Relaxed structures from a DFT study of interstitial H at the C core of the basal 90° Shockley partial in SiC (P63mc)

They can include metastable forms and reference structures, such as a clean host or a free molecule. Learned potentials proposed many of the starting structures, and made any amorphous part.

The defect in the dipole's cell (C448HSi448, net moment 1 μB), relaxed in r2SCAN:
897
Lattice="19.5527 -20.1928 -1.5565 17.7566 20.1928 1.5522 0 0 12.3107" pbc="T T T"
C 8.882 -5.493 -0.054
Si 8.869 -2.416 -0.115
C 17.577 -17.964 -0.01
Si 19.368 -17.342 -0.004
C 19.454 -15.449 -0.006
Si 15.939 -14.793 -0.009
Si 21.243 -14.824 -0.006
C 15.97 -12.902 -0.01
C 21.284 -12.922 -0.01
Si 14.206 -12.271 -0.011
Si 19.513 -12.287 -0.01
Si 24.854 -12.312 -0.017
C 14.204 -10.397 -0.013
C 19.521 -10.395 -0.012
C 24.866 -10.4 -0.013
Si 12.428 -9.784 -0.014
Si 17.743 -9.764 -0.012
Si 23.085 -9.757 -0.012
Si 28.433 -9.763 -0.016
C 12.41 -7.908 -0.02
C 17.722 -7.871 -0.013
C 23.077 -7.846 -0.011
C 28.442 -7.834 -0.009
Si 8.882 -7.346 -0.031
Si 14.171 -7.277 -0.015
Si 19.491 -7.241 -0.013
Si 24.859 -7.2 -0.01
Si 30.233 -7.207 -0.017
C 14.13 -5.4 -0.015
C 19.439 -5.351 -0.013
C 24.831 -5.287 -0.006
C 30.259 -5.29 -0.02
Si 5.401 -4.818 -0.01
Si 10.63 -4.848 -0.031
Si 15.876 -4.745 -0.014
Si 21.204 -4.707 -0.013
Si 32.079 -4.69 -0.01
Si 26.62 -4.619 0.03
C 10.614 -2.986 -0.041
C 5.479 -2.931 0
C 15.778 -2.854 -0.011
C 21.092 -2.811 -0.016
C 32.161 -2.784 -0.014
Si 3.778 -2.242 0.024
Si 13.993 -2.248 -0.013
Si 19.273 -2.198 -0.013
Si 24.645 -2.116 0.009
Si 30.373 -2.107 -0.028
C 13.803 -0.36 0.008
C 19.068 -0.312 -0.011
C 36.005 -0.304 -0.001
Si 12.004 0.242 0.022
C 26.566 -2.685 0.09
C 4.034 -0.35 0.088
Si 5.91 0.232 0.147
Si 27.172 0.538 0.369
Si 9.311 0.221 1.315
C 8.038 -3.071 1.423
Si 25.083 0.535 1.4
C 20.228 -17.98 1.539
Si 22.037 -17.363 1.545
C 22.119 -15.467 1.535
C 16.806 -15.43 1.529
Si 23.92 -14.853 1.528
Si 18.584 -14.807 1.53
C 13.326 -12.879 1.528
C 18.623 -12.911 1.528
C 23.954 -12.941 1.525
Si 16.857 -12.279 1.527
Si 22.179 -12.296 1.528
C 11.549 -10.406 1.525
C 16.86 -10.395 1.526
C 22.192 -10.395 1.527
C 27.54 -10.411 1.523
Si 9.773 -9.803 1.524
Si 15.084 -9.772 1.525
Si 20.409 -9.762 1.527
Si 25.761 -9.756 1.525
C 9.763 -7.938 1.514
C 15.063 -7.889 1.522
C 20.393 -7.862 1.527
C 25.762 -7.834 1.529
Si 11.524 -7.31 1.52
Si 16.825 -7.254 1.525
Si 22.169 -7.226 1.527
Si 27.549 -7.189 1.534
C 6.242 -5.47 1.528
C 11.498 -5.442 1.516
C 16.774 -5.369 1.525
C 22.121 -5.332 1.527
C 27.557 -5.269 1.546
Si 8.013 -4.901 1.484
Si 13.236 -4.776 1.519
Si 18.529 -4.725 1.525
Si 23.894 -4.677 1.531
Si 29.384 -4.657 1.533
C 13.152 -2.884 1.521
C 18.417 -2.832 1.526
C 23.78 -2.782 1.532
C 29.454 -2.759 1.533
Si 11.372 -2.29 1.508
Si 16.614 -2.215 1.529
Si 21.944 -2.175 1.527
Si 33.114 -2.173 1.53
C 11.119 -0.404 1.537
C 16.403 -0.329 1.545
C 21.701 -0.293 1.524
C 33.357 -0.28 1.503
Si 19.904 0.329 1.531
Si 35.157 0.337 1.528
Si 29.925 0.396 1.525
C 8.959 2.108 1.453
C 14.388 2.179 1.536
C 19.732 2.221 1.534
C 24.915 2.387 1.548
Si 10.752 2.758 1.512
Si 16.16 2.823 1.534
Si 21.475 2.866 1.534
Si 31.858 2.896 1.545
C 5.249 4.693 1.543
C 10.69 4.659 1.526
C 16.072 4.713 1.535
C 21.4 4.75 1.542
C 31.921 4.782 1.544
Si 7.057 5.304 1.515
Si 12.472 5.315 1.532
Si 17.842 5.356 1.538
Si 23.15 5.404 1.549
Si 28.428 5.461 1.548
C 7.078 7.227 1.529
C 12.445 7.225 1.537
C 17.8 7.251 1.541
C 23.12 7.283 1.547
C 28.427 7.325 1.543
Si 10.655 7.851 1.535
Si 16.014 7.87 1.54
Si 21.343 7.886 1.543
Si 26.652 7.918 1.548
C 10.658 9.77 1.54
C 16.007 9.764 1.543
C 21.328 9.763 1.543
C 26.644 9.779 1.54
Si 14.229 10.401 1.543
Si 19.557 10.395 1.544
Si 24.868 10.384 1.542
C 14.249 12.308 1.547
C 19.568 12.285 1.547
C 24.865 12.252 1.539
Si 16.038 12.929 1.548
Si 21.343 12.896 1.546
C 2.879 -2.874 1.554
Si 6.354 -2.37 1.557
Si 27.662 -2.093 1.606
C 1.334 -0.318 1.56
Si 3.139 0.3 1.582
Si 14.581 0.286 1.562
C 3.35 2.192 1.561
C 30.084 2.29 1.559
Si 5.18 2.791 1.558
Si 26.665 2.993 1.6
C 26.667 4.848 1.573
C 16.091 14.823 1.552
C 21.382 14.777 1.55
Si 17.887 15.448 1.554
C 17.998 17.345 1.562
Si 16.251 17.994 1.557
C 28.156 -0.239 1.737
C 6.721 -0.536 1.804
C 8.247 -0.541 2.579
Si 8.791 -2.367 2.94
C 8.876 -5.49 3.036
Si 10.611 -4.826 3.047
C 10.565 -2.931 3.048
Si 24.687 -2.12 3.041
C 24.418 -0.237 2.996
C 30.818 -0.249 3.015
Si 22.563 0.36 3.042
Si 7.936 2.725 2.997
C 7.953 4.644 3.037
C 17.572 -17.963 3.069
Si 19.364 -17.34 3.074
C 19.451 -15.447 3.071
Si 15.95 -14.779 3.069
Si 21.24 -14.822 3.071
C 15.977 -12.894 3.068
C 21.282 -12.92 3.067
Si 14.208 -12.273 3.068
Si 19.511 -12.287 3.068
Si 24.855 -12.313 3.061
C 14.206 -10.399 3.065
C 19.52 -10.395 3.066
C 24.867 -10.4 3.065
Si 12.431 -9.788 3.062
Si 17.742 -9.765 3.065
Si 23.085 -9.757 3.066
Si 28.433 -9.762 3.065
C 12.415 -7.917 3.054
C 17.72 -7.872 3.064
C 23.077 -7.846 3.066
C 28.441 -7.833 3.074
Si 8.882 -7.345 3.054
Si 14.171 -7.277 3.058
Si 19.49 -7.241 3.065
Si 24.86 -7.201 3.067
Si 30.234 -7.207 3.075
C 14.129 -5.399 3.054
C 19.437 -5.352 3.065
C 24.833 -5.291 3.067
C 30.261 -5.29 3.084
Si 5.399 -4.825 3.078
Si 15.872 -4.743 3.061
Si 21.202 -4.708 3.065
Si 32.085 -4.698 3.076
Si 26.623 -4.622 3.074
C 5.478 -2.948 3.098
C 15.767 -2.85 3.063
C 21.085 -2.816 3.064
C 32.18 -2.803 3.08
C 26.574 -2.689 3.077
Si 3.772 -2.251 3.096
Si 13.972 -2.245 3.066
Si 19.269 -2.199 3.065
Si 30.411 -2.111 3.071
C 3.957 -0.352 3.126
C 13.695 -0.363 3.112
C 19.056 -0.314 3.062
C 35.994 -0.302 3.08
Si 11.81 0.224 3.149
Si 0.495 0.321 3.101
Si 17.258 0.313 3.07
Si 32.561 0.362 3.054
C 6.064 2.128 3.085
C 11.664 2.122 3.076
C 17.078 2.206 3.069
C 22.36 2.247 3.075
C 32.709 2.257 3.078
C 27.529 2.379 3.147
Si 13.458 2.783 3.077
Si 18.832 2.844 3.07
Si 24.075 2.93 3.098
Si 34.484 2.872 3.079
Si 29.278 3.001 3.093
C 13.38 4.681 3.073
C 18.745 4.731 3.075
C 24.034 4.802 3.099
C 29.301 4.853 3.083
Si 9.759 5.278 3.063
Si 15.16 5.335 3.076
Si 20.504 5.374 3.079
Si 25.785 5.446 3.106
Si 31.071 5.439 3.083
C 9.759 7.207 3.073
C 15.124 7.239 3.078
C 20.465 7.262 3.081
C 25.771 7.313 3.091
Si 7.978 7.861 3.071
Si 13.334 7.86 3.078
Si 18.685 7.878 3.08
Si 23.995 7.904 3.086
Si 29.311 7.923 3.082
C 13.332 9.766 3.082
C 18.671 9.764 3.082
C 23.983 9.77 3.081
Si 11.553 10.417 3.08
Si 16.898 10.398 3.082
Si 22.209 10.387 3.082
C 11.567 12.342 3.085
C 16.916 12.296 3.086
C 22.211 12.265 3.084
Si 18.696 12.916 3.087
Si 23.983 12.86 3.08
Si 13.365 12.95 3.084
C 18.747 14.806 3.092
C 13.409 14.85 3.087
Si 20.532 15.424 3.093
Si 15.218 15.466 3.09
C 15.324 17.365 3.093
Si 18.903 17.978 3.103
Si 5.75 0.237 3.178
Si 27.877 0.566 3.442
Si 8.312 0.209 4.352
C 8.047 -3.014 4.525
Si 29.969 0.542 4.473
C 8.79 2.079 4.523
C 20.226 -17.978 4.613
Si 22.033 -17.358 4.618
C 22.117 -15.463 4.609
C 16.804 -15.433 4.608
Si 18.583 -14.808 4.61
Si 23.918 -14.849 4.603
C 13.324 -12.887 4.607
C 18.623 -12.912 4.608
C 23.953 -12.938 4.601
Si 16.857 -12.279 4.607
Si 22.178 -12.295 4.605
C 11.551 -10.407 4.602
C 16.859 -10.395 4.605
C 22.191 -10.395 4.605
C 27.539 -10.412 4.601
Si 9.774 -9.808 4.601
Si 15.084 -9.771 4.603
Si 20.41 -9.761 4.605
Si 25.761 -9.755 4.604
C 9.766 -7.947 4.59
C 15.061 -7.886 4.599
C 20.394 -7.86 4.604
C 25.761 -7.832 4.607
Si 11.527 -7.319 4.588
Si 16.824 -7.254 4.601
Si 22.171 -7.224 4.604
Si 27.544 -7.18 4.613
C 6.251 -5.467 4.608
C 11.505 -5.454 4.578
C 16.772 -5.369 4.6
C 22.128 -5.326 4.604
C 27.535 -5.245 4.625
Si 8.015 -4.873 4.57
Si 13.246 -4.793 4.596
Si 18.528 -4.726 4.602
Si 23.906 -4.67 4.604
Si 29.338 -4.606 4.609
C 2.879 -2.868 4.634
C 13.178 -2.913 4.599
C 18.415 -2.833 4.602
C 23.814 -2.767 4.595
C 29.337 -2.631 4.606
Si 11.408 -2.361 4.616
Si 6.364 -2.304 4.632
Si 16.614 -2.215 4.601
Si 21.957 -2.173 4.596
Si 33.124 -2.174 4.611
C 1.349 -0.318 4.649
C 16.415 -0.329 4.603
C 21.705 -0.293 4.571
C 33.356 -0.282 4.609
Si 14.602 0.288 4.611
Si 19.907 0.329 4.588
Si 35.153 0.338 4.621
Si 25.124 0.387 4.596
C 3.363 2.188 4.645
C 14.406 2.182 4.605
C 19.729 2.221 4.606
C 24.962 2.285 4.629
C 30.142 2.392 4.622
Si 10.684 2.683 4.594
Si 5.198 2.781 4.642
Si 16.17 2.826 4.607
Si 21.469 2.866 4.611
Si 31.892 2.939 4.619
C 10.656 4.619 4.606
C 5.255 4.687 4.624
C 16.077 4.715 4.612
C 21.398 4.751 4.617
C 26.665 4.835 4.648
C 31.941 4.811 4.62
Si 7.063 5.295 4.597
Si 12.455 5.295 4.61
Si 17.845 5.357 4.615
Si 23.144 5.417 4.625
Si 28.428 5.45 4.631
C 7.08 7.221 4.608
C 12.437 7.215 4.614
C 17.802 7.252 4.618
C 23.117 7.291 4.624
C 28.428 7.318 4.623
Si 10.653 7.854 4.613
Si 16.016 7.871 4.617
Si 21.341 7.89 4.621
Si 26.653 7.916 4.627
C 10.658 9.772 4.618
C 16.007 9.765 4.62
C 21.326 9.765 4.622
C 26.644 9.776 4.617
Si 14.229 10.404 4.62
Si 19.556 10.395 4.622
Si 24.868 10.383 4.62
C 14.249 12.311 4.623
C 19.567 12.284 4.625
C 24.865 12.252 4.617
Si 16.038 12.93 4.625
Si 21.341 12.894 4.625
C 16.091 14.824 4.628
C 21.38 14.774 4.63
Si 17.886 15.45 4.631
C 17.996 17.348 4.64
Si 16.247 17.994 4.634
Si 27.382 -2.065 4.672
C 6.566 -0.406 4.729
Si 3.167 0.297 4.68
Si 26.671 2.974 4.674
C 11.013 -0.532 4.813
C 26.898 -0.233 4.798
C 9.474 -0.556 5.547
Si 8.97 -2.388 5.99
C 17.577 -17.964 6.145
C 19.454 -15.448 6.149
Si 15.939 -14.793 6.146
Si 21.243 -14.824 6.15
C 15.971 -12.903 6.145
C 21.284 -12.921 6.145
Si 14.207 -12.272 6.144
Si 19.512 -12.287 6.145
Si 24.854 -12.312 6.139
C 14.205 -10.398 6.142
C 19.521 -10.395 6.143
C 24.866 -10.4 6.142
Si 12.429 -9.786 6.141
Si 17.743 -9.764 6.143
Si 23.085 -9.757 6.143
Si 28.433 -9.763 6.14
C 12.411 -7.912 6.135
C 17.721 -7.871 6.14
C 23.077 -7.846 6.144
C 28.442 -7.833 6.146
Si 8.882 -7.354 6.126
Si 14.171 -7.279 6.139
Si 19.491 -7.241 6.142
Si 24.859 -7.2 6.146
Si 30.233 -7.207 6.139
C 8.888 -5.506 6.102
C 14.13 -5.402 6.139
C 19.439 -5.351 6.14
C 24.831 -5.287 6.15
C 30.259 -5.29 6.135
Si 10.643 -4.885 6.135
Si 5.401 -4.816 6.145
Si 15.876 -4.747 6.14
Si 21.205 -4.707 6.141
Si 32.079 -4.69 6.145
C 10.653 -3.055 6.141
C 15.779 -2.855 6.142
C 21.093 -2.812 6.136
C 32.16 -2.784 6.141
Si 13.994 -2.251 6.141
Si 19.276 -2.198 6.137
Si 30.373 -2.107 6.127
C 19.077 -0.312 6.135
C 24.239 -0.262 6.1
C 30.64 -0.215 6.08
Si 17.27 0.313 6.138
Si 22.497 0.35 6.123
Si 32.494 0.372 6.127
C 11.699 2.123 6.126
C 17.081 2.206 6.146
C 22.351 2.246 6.146
Si 7.955 2.72 6.109
Si 13.477 2.797 6.137
Si 18.835 2.843 6.148
C 7.959 4.643 6.134
C 13.388 4.69 6.147
Si 9.761 5.282 6.143
Si 15.166 5.34 6.15
Si 7.979 7.861 6.149
Si 19.367 -17.341 6.152
Si 26.62 -4.619 6.185
C 5.479 -2.93 6.155
C 26.566 -2.685 6.245
Si 3.778 -2.241 6.179
Si 24.646 -2.116 6.164
C 13.802 -0.362 6.153
C 4.037 -0.347 6.243
C 36.002 -0.303 6.153
Si 12.001 0.23 6.188
Si 0.487 0.323 6.173
C 6.096 2.14 6.2
C 32.697 2.258 6.157
C 27.517 2.355 6.226
Si 24.069 2.934 6.151
Si 29.27 2.949 6.176
Si 34.48 2.869 6.161
C 18.747 4.73 6.153
C 24.031 4.803 6.157
C 29.295 4.822 6.169
Si 20.506 5.373 6.157
Si 25.785 5.444 6.18
Si 31.064 5.428 6.161
C 9.76 7.21 6.15
C 15.126 7.241 6.155
C 20.466 7.262 6.16
C 25.771 7.311 6.167
Si 13.336 7.86 6.152
Si 18.685 7.878 6.158
Si 23.995 7.903 6.163
Si 29.312 7.923 6.159
C 13.334 9.765 6.157
C 18.672 9.765 6.16
C 23.983 9.769 6.159
Si 11.555 10.413 6.158
Si 16.898 10.399 6.16
Si 22.21 10.388 6.16
C 11.573 12.331 6.163
C 16.915 12.297 6.163
C 22.214 12.267 6.162
Si 13.367 12.947 6.164
Si 18.696 12.917 6.164
Si 23.988 12.862 6.159
C 13.414 14.847 6.169
C 18.747 14.807 6.169
Si 20.531 15.427 6.171
Si 15.22 15.465 6.169
C 15.329 17.363 6.173
Si 18.903 17.979 6.183
Si 5.914 0.243 6.307
Si 27.172 0.538 6.525
Si 9.426 0.203 7.396
C 8.066 -3.029 7.536
Si 8.025 -4.878 7.621
Si 25.083 0.535 7.556
C 8.98 2.092 7.586
C 20.228 -17.98 7.695
Si 22.037 -17.363 7.7
C 22.119 -15.467 7.691
C 16.806 -15.431 7.685
Si 23.919 -14.853 7.685
Si 18.584 -14.807 7.686
C 13.327 -12.879 7.684
C 18.623 -12.911 7.684
C 23.954 -12.941 7.681
Si 16.857 -12.279 7.683
Si 22.179 -12.296 7.684
C 11.55 -10.407 7.682
C 16.86 -10.396 7.681
C 22.192 -10.395 7.683
C 27.54 -10.411 7.679
Si 9.773 -9.806 7.681
Si 15.085 -9.773 7.681
Si 20.409 -9.762 7.682
Si 25.761 -9.757 7.681
C 9.765 -7.941 7.671
C 15.064 -7.89 7.677
C 20.392 -7.862 7.681
C 25.762 -7.834 7.684
Si 11.529 -7.321 7.681
Si 16.826 -7.255 7.679
Si 22.169 -7.227 7.682
Si 27.549 -7.189 7.69
C 6.252 -5.459 7.679
C 11.509 -5.459 7.683
C 16.777 -5.371 7.678
C 22.121 -5.332 7.682
C 27.557 -5.269 7.701
Si 13.244 -4.784 7.678
Si 18.532 -4.727 7.679
Si 23.894 -4.677 7.686
Si 29.384 -4.657 7.688
C 2.874 -2.875 7.704
C 13.176 -2.894 7.684
C 18.425 -2.834 7.677
C 23.78 -2.782 7.687
C 29.454 -2.759 7.689
Si 6.365 -2.362 7.697
Si 11.405 -2.307 7.67
Si 16.628 -2.216 7.678
Si 21.944 -2.176 7.682
Si 33.113 -2.173 7.685
C 11.198 -0.416 7.718
C 1.327 -0.318 7.711
C 16.441 -0.33 7.678
C 21.701 -0.293 7.678
C 33.356 -0.28 7.658
Si 3.128 0.303 7.729
Si 14.643 0.291 7.683
Si 19.905 0.328 7.684
Si 35.156 0.337 7.683
Si 29.926 0.396 7.68
C 3.347 2.194 7.714
C 14.405 2.184 7.681
C 19.732 2.221 7.688
C 30.084 2.29 7.714
C 24.914 2.387 7.704
Si 5.177 2.799 7.71
Si 10.77 2.76 7.66
Si 16.17 2.828 7.685
Si 21.475 2.865 7.689
Si 31.858 2.896 7.701
C 5.247 4.698 7.698
C 10.694 4.661 7.68
C 16.077 4.717 7.689
C 21.4 4.75 7.697
C 26.667 4.848 7.728
C 31.922 4.782 7.7
Si 7.058 5.303 7.672
Si 12.476 5.319 7.687
Si 17.846 5.358 7.692
Si 23.15 5.404 7.705
Si 28.428 5.46 7.704
C 7.079 7.226 7.686
C 12.446 7.228 7.692
C 17.802 7.252 7.696
C 23.12 7.283 7.703
C 28.428 7.325 7.698
Si 10.656 7.853 7.691
Si 16.016 7.872 7.695
Si 21.343 7.887 7.699
Si 26.652 7.917 7.704
C 10.658 9.771 7.696
C 16.007 9.765 7.698
C 21.328 9.764 7.699
C 26.644 9.777 7.696
Si 14.229 10.402 7.698
Si 19.557 10.395 7.699
Si 24.867 10.382 7.698
C 24.865 12.249 7.695
C 14.249 12.308 7.702
C 19.569 12.285 7.702
Si 16.037 12.929 7.703
Si 21.344 12.896 7.702
C 16.091 14.823 7.707
C 21.383 14.778 7.705
Si 17.885 15.448 7.709
C 17.995 17.344 7.717
Si 16.248 17.994 7.712
Si 27.662 -2.093 7.762
Si 26.665 2.993 7.756
C 6.74 -0.527 7.936
C 28.156 -0.239 7.893
C 8.281 -0.532 8.671
Si 8.8 -2.364 9.082
Si 7.948 2.707 9.14
C 17.572 -17.964 9.225
Si 19.364 -17.341 9.23
C 19.452 -15.448 9.227
Si 15.95 -14.779 9.224
Si 21.241 -14.823 9.227
C 15.977 -12.895 9.223
C 21.282 -12.921 9.223
Si 14.209 -12.273 9.224
Si 19.511 -12.287 9.223
Si 24.856 -12.315 9.216
C 14.207 -10.4 9.221
C 19.521 -10.395 9.222
C 24.868 -10.402 9.22
Si 12.432 -9.789 9.22
Si 17.742 -9.765 9.221
Si 23.085 -9.758 9.221
Si 28.433 -9.763 9.22
C 12.417 -7.919 9.216
C 17.721 -7.873 9.219
C 23.077 -7.847 9.221
C 28.441 -7.833 9.229
Si 8.881 -7.339 9.205
Si 14.175 -7.28 9.215
Si 19.49 -7.242 9.22
Si 24.859 -7.201 9.222
Si 30.234 -7.207 9.231
C 8.876 -5.479 9.182
C 14.138 -5.404 9.211
C 19.438 -5.353 9.22
C 24.833 -5.291 9.222
C 30.261 -5.29 9.24
Si 5.399 -4.823 9.226
Si 10.615 -4.824 9.201
Si 15.882 -4.747 9.217
Si 21.203 -4.709 9.221
Si 32.085 -4.698 9.231
Si 26.623 -4.622 9.23
C 5.476 -2.948 9.234
C 10.571 -2.93 9.198
C 15.791 -2.855 9.217
C 21.087 -2.817 9.22
C 32.18 -2.802 9.236
C 26.574 -2.689 9.233
Si 3.768 -2.252 9.241
Si 14.011 -2.245 9.216
Si 19.272 -2.2 9.22
Si 24.686 -2.12 9.196
Si 30.411 -2.111 9.226
C 13.83 -0.357 9.218
C 19.061 -0.316 9.217
C 35.993 -0.302 9.235
C 24.416 -0.237 9.153
C 30.818 -0.249 9.171
Si 12.027 0.244 9.214
Si 17.267 0.312 9.223
Si 22.56 0.36 9.198
Si 32.561 0.362 9.21
C 6.064 2.128 9.231
C 11.703 2.128 9.21
C 17.079 2.205 9.224
C 22.359 2.246 9.231
C 32.709 2.256 9.234
Si 13.48 2.799 9.225
Si 18.833 2.844 9.225
Si 34.484 2.872 9.235
Si 29.278 3.001 9.249
C 7.958 4.632 9.189
C 13.391 4.691 9.226
C 18.746 4.731 9.231
C 29.301 4.853 9.238
Si 9.763 5.274 9.216
Si 15.168 5.341 9.23
Si 20.505 5.374 9.234
Si 31.071 5.439 9.238
C 9.759 7.204 9.228
C 15.127 7.242 9.234
C 20.465 7.262 9.237
C 25.771 7.312 9.247
Si 7.979 7.86 9.227
Si 13.336 7.86 9.234
Si 18.686 7.879 9.235
Si 23.995 7.904 9.242
Si 29.312 7.922 9.238
C 13.332 9.766 9.237
C 18.672 9.765 9.237
C 23.983 9.77 9.237
Si 11.553 10.418 9.236
Si 16.898 10.399 9.238
Si 22.21 10.389 9.238
C 11.567 12.342 9.24
C 16.916 12.297 9.241
C 22.214 12.269 9.239
Si 18.696 12.916 9.242
Si 23.988 12.866 9.234
Si 13.364 12.95 9.24
C 18.746 14.806 9.246
C 13.408 14.85 9.242
Si 20.53 15.424 9.246
Si 15.218 15.466 9.246
C 15.323 17.365 9.248
C 3.942 -0.353 9.264
Si 5.725 0.242 9.294
Si 0.494 0.321 9.255
C 27.528 2.379 9.302
Si 24.074 2.93 9.253
C 24.034 4.801 9.254
Si 25.785 5.446 9.262
Si 18.899 17.978 9.256
Si 27.877 0.566 9.598
Si 8.243 0.212 10.509
Si 29.969 0.542 10.629
C 9.765 -7.939 10.744
Si 11.526 -7.31 10.747
C 11.505 -5.44 10.737
Si 8.008 -4.87 10.716
Si 13.254 -4.792 10.749
C 8.031 -3.012 10.664
C 13.197 -2.917 10.747
Si 11.439 -2.344 10.739
C 21.702 -0.293 10.729
Si 19.902 0.328 10.748
C 8.801 2.056 10.679
Si 10.704 2.669 10.736
Si 7.065 5.288 10.749
C 20.228 -17.979 10.768
Si 22.035 -17.361 10.774
C 22.119 -15.466 10.764
C 16.804 -15.433 10.764
Si 23.92 -14.852 10.759
Si 18.583 -14.809 10.766
C 13.323 -12.886 10.763
C 18.623 -12.912 10.763
C 23.954 -12.941 10.756
Si 16.857 -12.279 10.763
Si 22.179 -12.296 10.76
C 11.55 -10.406 10.759
C 16.86 -10.395 10.761
C 22.192 -10.395 10.76
C 27.539 -10.413 10.755
Si 9.774 -9.804 10.756
Si 15.085 -9.771 10.759
Si 20.41 -9.761 10.76
Si 25.761 -9.756 10.759
C 15.063 -7.887 10.757
C 20.394 -7.86 10.759
C 25.761 -7.832 10.762
Si 16.825 -7.254 10.758
Si 22.171 -7.224 10.76
Si 27.544 -7.18 10.768
C 6.247 -5.466 10.76
C 16.775 -5.37 10.758
C 22.128 -5.326 10.76
C 27.535 -5.246 10.78
Si 18.53 -4.726 10.759
Si 23.905 -4.67 10.759
Si 29.338 -4.606 10.765
C 2.882 -2.868 10.786
C 18.42 -2.834 10.76
C 23.813 -2.767 10.751
C 29.337 -2.631 10.761
Si 6.345 -2.308 10.769
Si 16.623 -2.217 10.761
Si 21.955 -2.173 10.753
Si 33.124 -2.174 10.767
Si 27.382 -2.065 10.828
C 11.374 -0.492 10.761
C 6.495 -0.41 10.835
C 1.349 -0.319 10.803
H 10.309 -0.27 10.76
C 16.432 -0.33 10.766
C 33.357 -0.282 10.765
Si 3.168 0.294 10.832
Si 14.63 0.29 10.771
Si 35.154 0.338 10.777
Si 25.123 0.387 10.752
C 3.365 2.185 10.798
C 14.409 2.183 10.764
C 19.726 2.22 10.764
C 24.961 2.285 10.785
C 30.142 2.392 10.777
Si 5.201 2.776 10.795
Si 16.172 2.827 10.765
Si 21.468 2.865 10.767
Si 31.892 2.939 10.775
Si 26.671 2.974 10.83
C 10.66 4.609 10.756
C 5.256 4.682 10.778
C 16.079 4.716 10.768
C 21.397 4.751 10.773
C 26.665 4.835 10.804
C 31.941 4.811 10.775
Si 12.458 5.294 10.763
Si 17.846 5.358 10.771
Si 23.144 5.417 10.781
Si 28.428 5.45 10.787
C 7.081 7.217 10.762
C 12.437 7.214 10.769
C 17.802 7.252 10.774
C 23.116 7.291 10.78
C 28.427 7.319 10.779
Si 10.654 7.852 10.767
Si 16.017 7.872 10.773
Si 21.341 7.89 10.777
Si 26.653 7.917 10.783
C 10.658 9.77 10.773
C 16.007 9.766 10.776
C 21.327 9.766 10.776
C 26.644 9.777 10.774
Si 14.229 10.404 10.775
Si 19.556 10.395 10.777
Si 24.868 10.385 10.775
C 14.249 12.311 10.779
C 19.567 12.285 10.78
C 24.866 12.255 10.772
Si 16.038 12.93 10.78
Si 21.342 12.895 10.779
C 16.091 14.824 10.784
C 21.38 14.775 10.783
Si 17.886 15.45 10.786
C 17.996 17.348 10.794
Si 16.246 17.994 10.79
C 26.897 -0.233 10.953
C 8.877 -0.583 12.036
C 30.64 -0.215 12.235
C 24.239 -0.262 12.255
Si 0.492 0.322 12.33
Si 17.257 0.312 12.31
Si 22.496 0.35 12.279
Si 32.494 0.372 12.282
C 11.691 2.126 12.286
C 17.076 2.204 12.307
C 22.35 2.246 12.302
C 32.698 2.258 12.313
Si 7.954 2.714 12.269
Si 13.472 2.796 12.295
Si 18.832 2.841 12.306
Si 24.069 2.935 12.307
Si 29.27 2.949 12.331
Si 34.48 2.869 12.317
C 7.96 4.638 12.287
C 13.387 4.688 12.303
C 18.746 4.729 12.31
C 24.031 4.804 12.313
C 29.295 4.822 12.324
Si 9.763 5.275 12.295
Si 15.165 5.339 12.305
Si 20.505 5.373 12.313
Si 25.785 5.444 12.336
Si 31.064 5.428 12.316
C 9.761 7.205 12.304
C 15.126 7.24 12.31
C 20.465 7.261 12.315
C 25.771 7.311 12.323
Si 7.979 7.859 12.303
Si 13.336 7.858 12.308
Si 18.685 7.878 12.314
Si 23.995 7.904 12.319
Si 29.311 7.924 12.315
C 13.334 9.764 12.312
C 18.671 9.764 12.316
C 23.983 9.77 12.314
Si 11.555 10.412 12.313
Si 16.898 10.399 12.316
Si 22.21 10.389 12.316
C 11.573 12.33 12.318
C 16.915 12.297 12.319
C 22.213 12.267 12.317
Si 13.367 12.947 12.32
Si 18.696 12.917 12.32
Si 23.987 12.863 12.313
C 13.415 14.847 12.324
C 18.748 14.807 12.324
Si 20.533 15.427 12.325
Si 15.221 15.465 12.324
C 15.33 17.363 12.329
Si 18.905 17.978 12.337
C 6.098 2.13 12.353
C 27.517 2.355 12.381
